Relaxed structures from a DFT study of these cases:
- an O vacancy with 2 N in place of 2 O beside it near the interface of amorphous Al2O3 on amorphous InGaZnO4
- an O vacancy near the interface of amorphous Al2O3 on amorphous InGaZnO4

They can include metastable forms and reference structures, such as a clean host or a free molecule. Learned potentials proposed many of the starting structures, and made any amorphous part.

A periodic cell (Al52Ga20In20N2O155Zn20, charge +2), relaxed in r2SCAN:
269
Lattice="11 0 0 0 11 0 0 0 25.6374" pbc="T T T"
O 7.624 9.463 0.169
O 0.221 9.881 0.268
Ga 8.332 3.795 0.368
In 2.612 3.964 0.499
O 5.693 7.163 0.602
Zn 3.55 0.518 0.71
Zn 7.124 0.233 0.838
Ga 5.702 5.28 1.127
O 9.017 5.373 1.09
In 10.994 6.108 1.081
In 3.574 7.512 1.096
O 1.371 7.713 1.097
In 9.414 9.025 1.06
O 5.957 3.191 1.24
O 3.848 5.395 1.348
O 3.075 2.196 1.616
O 9.133 2.692 1.614
Zn 0.039 2.88 1.614
O 3.337 9.767 1.572
O 0.401 0.956 1.717
Zn 1.466 9.634 1.872
O 0.995 4.475 2.085
O 5.826 0.247 2.369
O 8.749 10.627 2.386
O 9.665 7.53 2.51
Ga 5.823 2.074 2.627
O 6.417 5.557 2.878
Zn 8.477 5.825 2.979
Ga 10.337 0.297 3.065
O 4.319 7.686 3.087
Ga 2.837 2.02 3.426
Zn 8.871 2.869 3.53
O 0.363 9.721 3.475
In 4.279 9.857 3.494
O 1.084 6.703 3.651
O 7.204 2.043 3.836
O 4.591 2.655 3.898
Ga 1.358 4.864 3.929
Zn 5.012 4.674 3.998
Ga 10.758 7.95 3.96
O 2.872 0.33 4.079
In 7.378 10.902 4.183
O 1.563 2.995 4.269
O 9.376 4.551 4.253
Zn 2.901 7.093 4.29
In 6.046 7.31 4.325
O 10.096 1.444 4.472
O 3.214 5.155 4.546
O 6.027 9.369 4.48
O 7.95 6.885 5.003
Zn 1.589 10.18 5.021
O 2.953 8.826 5.11
Ga 5.677 2.41 5.549
O 6.183 4.201 5.534
O 8.792 10.059 5.484
Zn 0.11 2.97 5.638
O 10.668 8.104 5.75
O 6.534 0.869 5.948
O 0.86 4.916 5.859
In 8.296 4.974 5.972
O 5.027 6.803 6.123
In 2.777 4.079 6.404
In 9.776 0.555 6.504
O 4.093 2.338 6.59
In 8.691 8.24 6.619
Zn 0.294 6.525 6.737
O 0.833 10.75 6.715
In 3.866 8.295 6.938
O 9.687 2.652 6.994
Zn 2.696 0.932 7.112
O 1.462 2.542 7.147
O 4.113 10.395 7.312
Zn 5.643 5.395 7.391
O 9.417 6.287 7.387
O 1.747 7.676 7.594
In 6.327 10.818 7.689
O 7.416 4.451 7.799
O 7.021 8.807 7.79
Ga 0.806 9.287 7.878
O 3.982 4.519 8.046
O 8.411 0.424 8.142
In 8.058 2.567 8.502
O 6.042 1.893 8.624
Ga 4.37 2.717 8.562
O 10.093 9.018 8.551
In 0.228 3.05 8.782
Zn 8.534 5.521 9.028
O 3.29 1.173 9.113
O 4.175 8.32 9.053
Ga 3.841 10.215 9.219
O 5.909 6.106 9.28
O 1.924 9.754 9.342
O 10.92 1.102 9.477
O 9.434 3.815 9.637
Zn 2.232 7.581 9.567
In 6.287 8.142 9.645
O 5.659 10.406 9.823
O 1.688 3.865 10.001
In 9.315 10.964 10.007
Zn 1.607 0.515 10.096
Ga 9.975 7.898 10.081
O 8.3 7.077 10.211
Ga 4.669 5.279 10.336
O 0.46 6.894 10.33
O 4.521 3.411 10.392
Zn 6.069 1.308 10.539
O 8.022 1.548 10.568
O 3.171 6.393 10.766
Ga 2.869 2.979 11.204
O 9.758 9.373 11.242
In 1.178 5.293 11.559
O 2.162 1.364 11.694
In 9.174 2.878 11.697
O 3.379 9.365 11.813
Zn 7.518 6.295 11.948
O 5.875 8.487 11.932
O 5.409 5.93 12.022
Ga 4.199 7.508 11.956
O 5.18 1.248 12.223
O 10.98 3.6 12.265
Zn 5.007 10.345 12.324
O 8.116 4.558 12.389
O 2.806 4.201 12.557
O 10.065 1.045 12.7
Ga 0.885 1.256 12.991
Ga 9.793 8.961 13.04
O 8.295 7.783 13.186
O 0.547 8.289 13.346
Ga 2.278 9.138 13.293
Zn 4.315 4.91 13.423
O 3.237 7.364 13.503
O 0.544 5.603 13.569
Ga 5.894 2.074 13.659
O 7.747 2.213 13.731
Ga 6.67 8.453 13.712
O 1.462 10.734 13.894
Al 7.739 4.08 14.043
O 6.253 10.206 14.043
O 5.844 3.878 14.06
Al 0.081 3.975 14.055
O 0.908 2.421 14.37
O 9.494 9.985 14.533
Al 0.671 6.979 14.553
In 9.301 1.138 14.733
O 9.424 3.77 14.843
O 7.47 5.612 15.008
O 3.054 9.228 15.141
O 5.725 7.631 15.184
O 5.312 1.466 15.348
Al 3.608 7.5 15.306
O 4.107 5.708 15.391
O 10.207 7.273 15.465
Al 1.851 10.425 15.619
Al 6.199 10.961 15.631
O 1.94 6.771 15.732
Al 5.832 5.654 15.798
O 3.082 3.416 15.884
Al 9.822 8.973 15.928
O 0.682 4.28 15.964
Al 8.704 6.478 15.982
Al 1.436 2.519 16.08
Al 2.4 5.057 16.125
O 7.837 0.386 16.196
O 2.225 0.954 16.312
Al 4.632 2.771 16.403
O 8.217 8.243 16.396
O 0.41 9.639 16.466
O 10.529 1.943 16.587
Al 9.862 3.709 16.666
O 5.78 4.099 16.806
Al 6.484 8.214 16.833
O 5.545 9.775 16.786
N 8.935 5.273 17.32
O 3.931 7.672 17.309
O 6.524 6.441 17.366
O 8.094 2.857 17.453
Al 7.29 4.382 17.712
Al 7.936 1.174 17.774
Al 4.177 9.327 17.79
O 2.708 10.151 17.799
O 4.354 1.876 17.893
O 1.647 2.575 18.033
O 2.347 5.252 17.957
Al 2.656 1.046 18.131
Al 0.986 9.584 18.177
Al 2.816 6.863 18.41
Al 10.888 1.83 18.512
O 10.564 3.694 18.46
O 6.526 0.509 18.63
O 1.408 7.875 18.73
O 6.769 8.485 18.687
O 0.885 0.265 18.842
O 9.327 0.84 18.8
Al 1.321 4.115 18.922
Al 7.497 6.878 18.889
O 10.325 9.175 18.887
Al 9.659 5.153 19.043
Al 5.15 1.47 19.442
O 9.151 6.916 19.404
N 7.156 5.085 19.603
Al 10.795 7.579 19.584
O 4.55 9.373 19.608
Al 6.415 9.997 19.648
Al 9.484 10.41 19.797
O 3.373 1.001 19.909
O 0.209 5.621 19.886
O 3.822 6.622 19.961
O 0.41 2.119 20.284
O 8.47 4.471 20.261
O 6.089 2.61 20.499
O 2.204 4.039 20.482
O 7.954 10.079 20.537
Al 0.947 0.398 20.69
Al 4.716 7.97 20.749
O 5.569 0.214 20.86
O 2.053 9.95 20.916
Al 6.202 4.294 20.996
Al 3.75 10.635 20.992
Al 3.126 5.4 21.115
O 10.418 10.64 21.247
O 0.18 7.745 21.289
O 6.271 8.351 21.431
Al 1.332 2.85 21.599
O 4.569 4.548 21.686
Al 0.276 5.909 21.718
Al 6.627 1.5 21.891
Al 1.711 8.452 21.904
O 3.591 8.396 22.05
O 1.989 6.298 22.107
Al 7.481 9.451 22.117
O 1.192 1.084 22.321
O 8.286 2.291 22.278
Al 8.832 4.188 22.33
O 0.162 4.005 22.395
O 7.136 4.788 22.446
O 9.659 5.927 22.616
O 3.879 0.088 22.798
O 2.709 2.809 22.854
O 9.005 8.991 22.933
Al 10.403 10.179 22.938
O 6.907 10.956 22.973
Al 4.282 3.472 23.094
O 5.666 2.362 23.172
Al 2.532 1.072 23.391
O 0.844 9.177 23.352
O 4.969 6.372 23.568
Al 9.254 7.346 23.628
Al 4.139 7.867 23.658
Al 6.538 5.737 23.809
Al 5.322 10.817 23.827
Al 8.793 1.798 23.916
O 10.033 0.516 24.138
O 9.317 3.609 24.186
Al 0.128 3.871 24.214
O 7.581 7.129 24.176
O 5.36 9.08 24.227
O 2.798 8.011 24.734
O 4.252 3.544 24.838
O 2.135 0.485 24.96
O 10.341 7.571 25.018
Al 1.042 8.434 25.018
Al 5.799 2.571 25.125
O 1.032 5.09 25.071
O 7.574 1.9 25.203
O 0.539 2.518 25.249
O 6.75 4.628 25.189
Al 6.582 8.217 25.206
O 5.219 0.789 25.296
Al 0.445 0.706 25.514

A periodic cell (Al52Ga20In20N2O155Zn20, charge +3, net moment 1 μB), relaxed in r2SCAN:
269
Lattice="11 0 0 0 11 0 0 0 25.6374" pbc="T T T"
O 7.575 9.462 0.246
O 0.257 9.886 0.226
Ga 8.245 3.754 0.363
In 2.539 3.928 0.543
O 5.649 7.133 0.605
Zn 3.535 0.53 0.72
Zn 7.001 0.233 0.793
Ga 5.652 5.269 1.119
O 8.936 5.331 1.091
In 3.553 7.511 1.056
O 1.389 7.696 1.101
In 9.407 9.07 1.076
O 5.86 3.204 1.209
In 10.933 6.122 1.186
O 3.801 5.376 1.325
O 9.062 2.656 1.615
Zn 10.964 2.878 1.645
O 3.322 9.789 1.604
O 0.371 0.954 1.732
O 3.072 2.186 1.68
Zn 1.445 9.622 1.839
O 0.919 4.455 2.176
O 5.8 0.277 2.409
O 8.737 10.624 2.429
O 9.633 7.53 2.538
Ga 5.766 2.111 2.621
O 6.367 5.552 2.879
Zn 8.418 5.823 2.959
Ga 10.321 0.295 3.078
O 4.279 7.689 3.081
Ga 2.82 2.019 3.479
Zn 8.838 2.881 3.523
O 0.365 9.725 3.48
In 4.231 9.868 3.517
O 1.024 6.706 3.695
O 7.143 2.106 3.853
O 4.569 2.692 3.932
Zn 4.967 4.701 4.003
Ga 1.322 4.87 3.985
Ga 10.714 7.979 3.978
In 7.318 10.92 4.144
O 2.878 0.36 4.21
O 9.362 4.565 4.24
Zn 2.845 7.122 4.256
In 5.995 7.322 4.314
O 1.593 3.016 4.358
O 10.087 1.473 4.466
O 5.976 9.382 4.512
O 3.191 5.2 4.599
O 7.909 6.902 4.979
O 2.915 8.826 5.134
Zn 1.548 10.179 5.054
O 8.742 10.063 5.434
Ga 5.713 2.454 5.527
O 6.168 4.261 5.553
Zn 0.133 2.958 5.668
O 10.642 8.166 5.775
O 0.853 4.931 5.929
In 8.288 5 5.942
O 6.545 0.904 5.956
O 5.053 6.842 6.173
In 9.729 0.562 6.433
In 2.791 4.122 6.446
O 4.146 2.423 6.644
In 8.625 8.252 6.55
Zn 0.29 6.574 6.725
O 0.77 10.771 6.744
In 3.847 8.318 6.943
O 9.732 2.641 7.013
Zn 2.75 0.954 7.082
O 1.518 2.541 7.173
O 9.405 6.342 7.343
O 4.111 10.423 7.323
Zn 5.706 5.416 7.374
O 1.706 7.727 7.623
In 6.321 10.855 7.689
O 7.457 4.473 7.795
O 7.039 8.854 7.802
Ga 0.757 9.326 7.911
O 8.421 0.443 8.102
O 4.019 4.598 8.135
In 8.083 2.574 8.48
Ga 4.392 2.709 8.585
O 6.072 1.916 8.658
O 10.09 9.086 8.724
In 0.26 3.045 8.774
Zn 8.658 5.543 8.969
O 3.289 1.182 9.132
O 4.189 8.342 9.058
Ga 3.845 10.242 9.238
O 5.964 6.103 9.355
O 1.918 9.786 9.365
O 9.46 3.821 9.606
Zn 2.165 7.684 9.585
In 6.302 8.184 9.633
O 10.893 1.202 9.699
O 5.659 10.445 9.843
In 9.336 10.89 9.926
O 1.713 3.918 9.975
Zn 1.61 0.538 10.133
Ga 4.47 5.286 10.079
O 8.292 7.049 10.222
Ga 9.93 7.928 10.251
O 4.5 3.423 10.39
O 0.433 6.949 10.4
Zn 6.106 1.339 10.571
O 8.059 1.477 10.561
O 3.107 6.442 10.707
Ga 2.857 2.998 11.19
Zn 7.174 5.844 11.428
O 9.677 9.414 11.389
In 1.216 5.364 11.544
In 9.27 2.777 11.598
O 2.195 1.389 11.73
O 3.445 9.408 11.791
O 5.291 5.87 11.904
Ga 4.224 7.517 11.889
O 5.928 8.472 11.869
O 0.008 3.638 12.165
O 5.234 1.357 12.27
O 8.161 4.472 12.265
Zn 5.015 10.443 12.315
O 2.755 4.206 12.556
O 10.148 1.071 12.819
Ga 0.974 1.292 13.076
Ga 9.927 9.173 13.201
Zn 4.296 4.919 13.33
Ga 2.36 9.146 13.287
O 3.26 7.366 13.433
O 0.612 8.335 13.396
O 8.427 7.912 13.479
O 0.567 5.628 13.628
Ga 6.657 8.546 13.608
Ga 5.949 2.127 13.743
O 7.802 2.26 13.816
Al 0.09 3.984 13.881
O 1.576 10.768 13.908
Al 7.895 4.09 13.961
O 6.348 10.323 13.97
O 5.938 3.987 14.099
O 0.982 2.559 14.408
Al 0.735 7.021 14.612
In 9.328 1.118 14.799
O 9.568 3.876 14.84
O 9.651 10.043 14.786
O 7.63 5.608 14.876
Al 8.592 7.048 15.041
O 5.738 7.71 15.001
O 3.195 9.239 15.082
O 4.193 5.672 15.249
Al 3.774 7.501 15.228
O 5.275 1.444 15.364
Al 5.925 5.34 15.548
O 10.265 7.292 15.558
Al 1.995 10.413 15.614
Al 6.227 10.952 15.624
O 2.056 6.753 15.706
O 3.096 3.378 15.875
Al 1.494 2.509 16.13
Al 2.611 5.078 16.093
O 7.777 0.608 16.236
O 8.181 8.346 16.215
Al 9.922 8.983 16.253
O 2.249 0.948 16.353
O 0.768 4.254 16.403
O 0.624 9.575 16.416
O 10.435 1.891 16.537
Al 4.562 2.647 16.495
Al 10.047 3.645 16.608
O 5.684 3.974 16.803
Al 6.536 8.077 16.806
O 5.639 9.733 16.758
O 6.45 6.317 17.011
O 4.013 7.655 17.245
N 8.328 4.124 17.551
Al 4.279 9.287 17.758
O 2.818 10.135 17.784
Al 7.906 1.209 17.865
O 2.686 5.21 17.881
O 4.266 1.829 18.018
Al 6.562 4.901 18.031
O 1.582 2.487 18.121
O 7.756 3.003 18.116
Al 1.127 9.515 18.107
Al 2.64 0.959 18.22
Al 2.878 6.868 18.355
O 10.169 9.001 18.424
O 10.392 3.461 18.54
Al 1.244 4.279 18.49
O 6.485 0.545 18.634
O 6.856 8.433 18.602
Al 10.919 1.733 18.686
O 0.135 5.69 18.737
O 1.452 7.877 18.658
O 9.335 0.757 18.778
O 0.868 0.112 18.87
O 8.968 6.637 19.219
Al 10.708 7.347 19.155
Al 9.598 4.928 19.25
O 4.685 9.241 19.548
Al 6.435 9.989 19.526
Al 5.059 1.389 19.563
Al 9.508 10.214 19.621
N 6.382 5.532 19.711
Al 7.359 7.091 19.681
O 3.308 0.741 20.008
O 3.663 6.662 19.986
O 1.844 4.277 20.311
O 7.973 10 20.431
O 0.455 1.852 20.487
O 5.961 2.627 20.553
Al 4.9 7.754 20.656
Al 1.008 0.13 20.756
O 5.594 0.12 20.855
O 10.902 7.371 20.927
O 2.04 9.603 20.883
Al 5.964 4.372 21.012
O 9.66 4.602 20.962
Al 2.938 5.46 21.076
Al 3.786 10.271 21.08
O 10.451 10.267 21.064
O 6.646 7.993 21.194
Al 1.294 3.009 21.448
O 4.277 4.462 21.719
Al 1.318 8.171 21.718
Al 10.992 5.725 21.832
Al 6.582 1.473 21.896
O 4.063 8.566 21.944
O 1.819 6.426 22.052
Al 7.565 9.414 22.06
O 8.211 2.245 22.303
Al 8.764 4.149 22.446
O 7.08 4.77 22.399
O 2.607 2.412 22.53
O 0.98 0.351 22.558
O 0.495 4.061 22.615
O 3.86 10.967 22.829
Al 10.525 10.223 22.896
O 6.892 10.878 22.936
Al 4.076 3.24 23.003
O 9.017 9.011 22.968
O 9.709 5.914 23.067
O 5.564 2.273 23.165
Al 2.42 0.812 23.346
O 0.623 8.784 23.265
O 4.95 6.432 23.441
Al 4.147 7.946 23.593
Al 6.486 5.757 23.765
Al 9.231 7.422 23.802
Al 5.318 10.797 23.835
Al 8.745 1.749 23.935
O 9.974 0.5 24.195
O 9.317 3.536 24.177
O 7.523 7.146 24.205
Al 0.105 3.934 24.323
O 5.354 9.088 24.299
O 4.038 3.404 24.743
O 2.79 8.057 24.678
O 2.129 0.517 25.009
Al 1.011 8.36 25.007
Al 5.703 2.59 25.079
O 6.64 4.594 25.125
O 7.501 1.936 25.193
O 0.983 5.148 25.21
O 10.234 7.626 25.246
O 5.219 0.769 25.317
O 0.552 2.558 25.321
Al 6.554 8.216 25.253
Al 0.426 0.723 25.528

A periodic cell (Al52Ga20In20N2O155Zn20, charge +2, net moment 2 μB), relaxed in r2SCAN:
269
Lattice="11 0 0 0 11 0 0 0 25.6374" pbc="T T T"
O 7.59 9.479 0.223
O 0.272 9.901 0.205
Ga 8.244 3.771 0.363
In 2.542 3.942 0.537
O 5.653 7.144 0.581
Zn 3.552 0.544 0.723
Zn 7.046 0.253 0.816
Ga 5.657 5.282 1.112
O 8.939 5.351 1.073
In 3.559 7.528 1.054
O 1.396 7.712 1.085
In 9.42 9.087 1.067
O 5.872 3.218 1.197
In 10.94 6.138 1.185
O 3.807 5.393 1.302
O 9.067 2.672 1.604
Zn 10.969 2.891 1.646
O 3.329 9.798 1.589
O 0.372 0.966 1.719
O 3.08 2.202 1.67
Zn 1.451 9.637 1.833
O 0.931 4.47 2.156
O 5.799 0.295 2.394
O 8.729 10.655 2.394
O 9.638 7.547 2.523
Ga 5.767 2.128 2.615
O 6.374 5.563 2.863
Zn 8.421 5.845 2.951
Ga 10.317 0.31 3.067
O 4.283 7.702 3.073
Ga 2.822 2.037 3.472
Zn 8.843 2.9 3.521
O 0.361 9.741 3.463
In 4.232 9.882 3.512
O 1.029 6.725 3.666
O 7.147 2.123 3.839
O 4.569 2.711 3.922
Zn 4.976 4.721 4.003
Ga 1.323 4.888 3.972
Ga 10.715 7.991 3.973
In 7.318 10.94 4.143
O 2.872 0.372 4.188
O 9.379 4.588 4.218
O 1.583 3.032 4.334
Zn 2.848 7.139 4.258
In 6.002 7.337 4.316
O 10.086 1.493 4.447
O 5.981 9.397 4.498
O 3.193 5.217 4.584
O 7.924 6.918 4.965
Zn 1.545 10.192 5.046
O 2.922 8.845 5.13
O 8.755 10.081 5.411
Ga 5.71 2.473 5.524
O 6.176 4.276 5.545
Zn 0.133 2.987 5.657
O 10.66 8.191 5.769
O 6.527 0.914 5.941
O 0.856 4.959 5.911
In 8.309 5.015 5.932
O 5.057 6.857 6.173
In 9.738 0.583 6.421
In 2.793 4.16 6.447
In 8.631 8.276 6.544
O 4.135 2.448 6.631
Zn 0.301 6.598 6.729
O 0.787 10.799 6.744
In 3.854 8.339 6.946
O 9.727 2.672 6.994
Zn 2.735 0.974 7.073
O 1.514 2.575 7.162
O 9.417 6.367 7.334
O 4.117 10.447 7.333
Zn 5.72 5.437 7.371
O 1.719 7.744 7.629
In 6.315 10.884 7.693
O 7.463 4.503 7.789
O 7.038 8.889 7.804
Ga 0.763 9.344 7.905
O 8.418 0.471 8.087
O 4.03 4.619 8.14
In 8.086 2.601 8.465
O 6.067 1.937 8.637
Ga 4.382 2.726 8.571
O 10.095 9.105 8.721
In 0.265 3.077 8.764
Zn 8.67 5.572 8.958
O 3.266 1.218 9.121
O 4.199 8.367 9.067
Ga 3.835 10.269 9.243
O 5.98 6.114 9.368
O 1.916 9.813 9.367
O 9.467 3.852 9.595
Zn 2.178 7.709 9.593
In 6.317 8.2 9.633
O 10.86 1.257 9.742
O 5.62 10.495 9.907
In 9.316 10.904 9.915
O 1.73 3.929 9.975
Zn 1.583 0.568 10.117
Ga 4.48 5.295 10.073
O 8.307 7.065 10.228
Ga 9.944 7.948 10.249
O 4.52 3.426 10.39
O 0.452 6.975 10.416
Zn 6.093 1.428 10.569
O 8.048 1.509 10.555
O 3.121 6.449 10.708
Ga 2.87 3.001 11.185
Zn 7.186 5.837 11.404
O 9.702 9.434 11.394
In 1.238 5.377 11.54
In 9.301 2.791 11.561
O 2.199 1.394 11.724
O 3.446 9.4 11.784
O 5.306 5.884 11.912
Ga 4.235 7.525 11.889
O 5.936 8.492 11.88
O 0.023 3.659 12.16
Zn 5.069 10.443 12.187
O 5.232 1.37 12.278
O 8.166 4.463 12.263
O 2.77 4.206 12.558
O 10.157 1.1 12.829
Ga 0.985 1.304 13.074
Ga 9.941 9.175 13.198
Zn 4.314 4.921 13.321
Ga 2.379 9.16 13.285
O 3.275 7.374 13.44
O 0.63 8.346 13.411
O 8.439 7.919 13.484
O 0.595 5.634 13.639
Ga 6.671 8.571 13.612
Ga 5.954 2.122 13.75
O 7.802 2.265 13.854
Al 0.103 3.993 13.872
O 1.585 10.78 13.909
Al 7.906 4.089 13.958
O 6.393 10.347 13.973
O 5.943 3.99 14.108
O 0.997 2.572 14.41
Al 0.755 7.029 14.617
In 9.335 1.121 14.797
O 9.586 3.889 14.841
O 9.667 10.048 14.785
O 7.642 5.609 14.878
Al 8.604 7.051 15.038
O 5.751 7.73 15.007
O 3.203 9.248 15.092
Al 3.79 7.511 15.226
O 4.207 5.681 15.253
O 5.288 1.447 15.38
Al 5.938 5.336 15.544
O 10.279 7.295 15.561
Al 2 10.422 15.609
Al 6.249 10.959 15.623
O 2.071 6.762 15.719
O 3.109 3.384 15.881
Al 1.506 2.517 16.13
Al 2.63 5.087 16.092
O 7.798 0.608 16.247
O 8.196 8.347 16.219
Al 9.934 8.989 16.245
O 2.257 0.953 16.357
O 0.784 4.261 16.418
O 0.633 9.583 16.42
O 10.449 1.899 16.542
Al 4.575 2.652 16.498
Al 10.06 3.654 16.603
O 5.695 3.979 16.811
Al 6.545 8.083 16.798
O 5.654 9.746 16.761
O 6.462 6.322 17.007
O 4.031 7.665 17.248
N 8.343 4.135 17.553
Al 4.291 9.299 17.753
O 2.829 10.144 17.794
Al 7.919 1.22 17.869
O 2.703 5.219 17.883
O 4.274 1.838 18.022
Al 6.574 4.912 18.03
O 1.595 2.495 18.124
O 7.77 3.014 18.119
Al 1.139 9.524 18.109
Al 2.648 0.967 18.221
Al 2.89 6.878 18.349
O 10.182 9.012 18.43
O 10.404 3.471 18.541
Al 1.253 4.289 18.479
O 6.497 0.558 18.635
O 6.867 8.441 18.598
Al 10.93 1.744 18.681
O 0.143 5.702 18.73
O 1.463 7.884 18.655
O 9.345 0.769 18.783
O 0.877 0.123 18.868
Al 9.608 4.938 19.245
O 8.977 6.648 19.217
Al 10.719 7.357 19.151
O 4.698 9.252 19.545
Al 6.446 9.998 19.52
Al 5.069 1.398 19.563
Al 9.519 10.225 19.622
N 6.39 5.544 19.708
Al 7.368 7.101 19.678
O 3.315 0.752 20.012
O 3.675 6.674 19.982
O 1.852 4.29 20.304
O 7.983 10.01 20.428
O 0.465 1.863 20.485
O 5.972 2.638 20.547
Al 4.911 7.765 20.655
Al 1.021 0.143 20.754
O 5.603 0.13 20.85
O 10.913 7.382 20.922
O 2.049 9.612 20.874
Al 5.973 4.383 21.007
O 9.67 4.611 20.955
Al 2.948 5.471 21.069
Al 3.796 10.282 21.078
O 10.461 10.282 21.064
O 6.656 8.005 21.19
Al 1.304 3.023 21.443
O 4.284 4.468 21.708
Al 1.329 8.182 21.713
Al 0.003 5.737 21.827
Al 6.592 1.484 21.892
O 4.071 8.581 21.937
O 1.83 6.438 22.043
Al 7.573 9.426 22.058
O 8.22 2.256 22.292
Al 8.773 4.163 22.44
O 7.089 4.782 22.39
O 2.617 2.424 22.521
O 0.997 0.36 22.554
O 0.508 4.076 22.608
O 3.873 10.98 22.825
Al 10.537 10.237 22.895
O 6.901 10.89 22.928
Al 4.085 3.251 22.997
O 9.028 9.024 22.96
O 9.714 5.929 23.053
O 5.574 2.288 23.154
Al 2.435 0.827 23.344
O 0.633 8.795 23.254
O 4.96 6.444 23.406
Al 4.158 7.957 23.585
Al 6.492 5.771 23.756
Al 9.239 7.434 23.796
Al 5.331 10.809 23.835
Al 8.756 1.767 23.927
O 9.984 0.516 24.18
O 9.327 3.551 24.159
O 7.529 7.161 24.191
Al 0.112 3.95 24.317
O 5.367 9.098 24.285
O 4.045 3.416 24.734
O 2.799 8.067 24.663
O 2.144 0.539 25.005
Al 1.021 8.372 24.999
Al 5.712 2.599 25.074
O 6.644 4.607 25.11
O 7.512 1.952 25.181
O 0.988 5.168 25.196
O 10.244 7.641 25.233
Al 6.566 8.232 25.246
O 5.229 0.785 25.309
O 0.559 2.572 25.309
Al 0.439 0.739 25.522
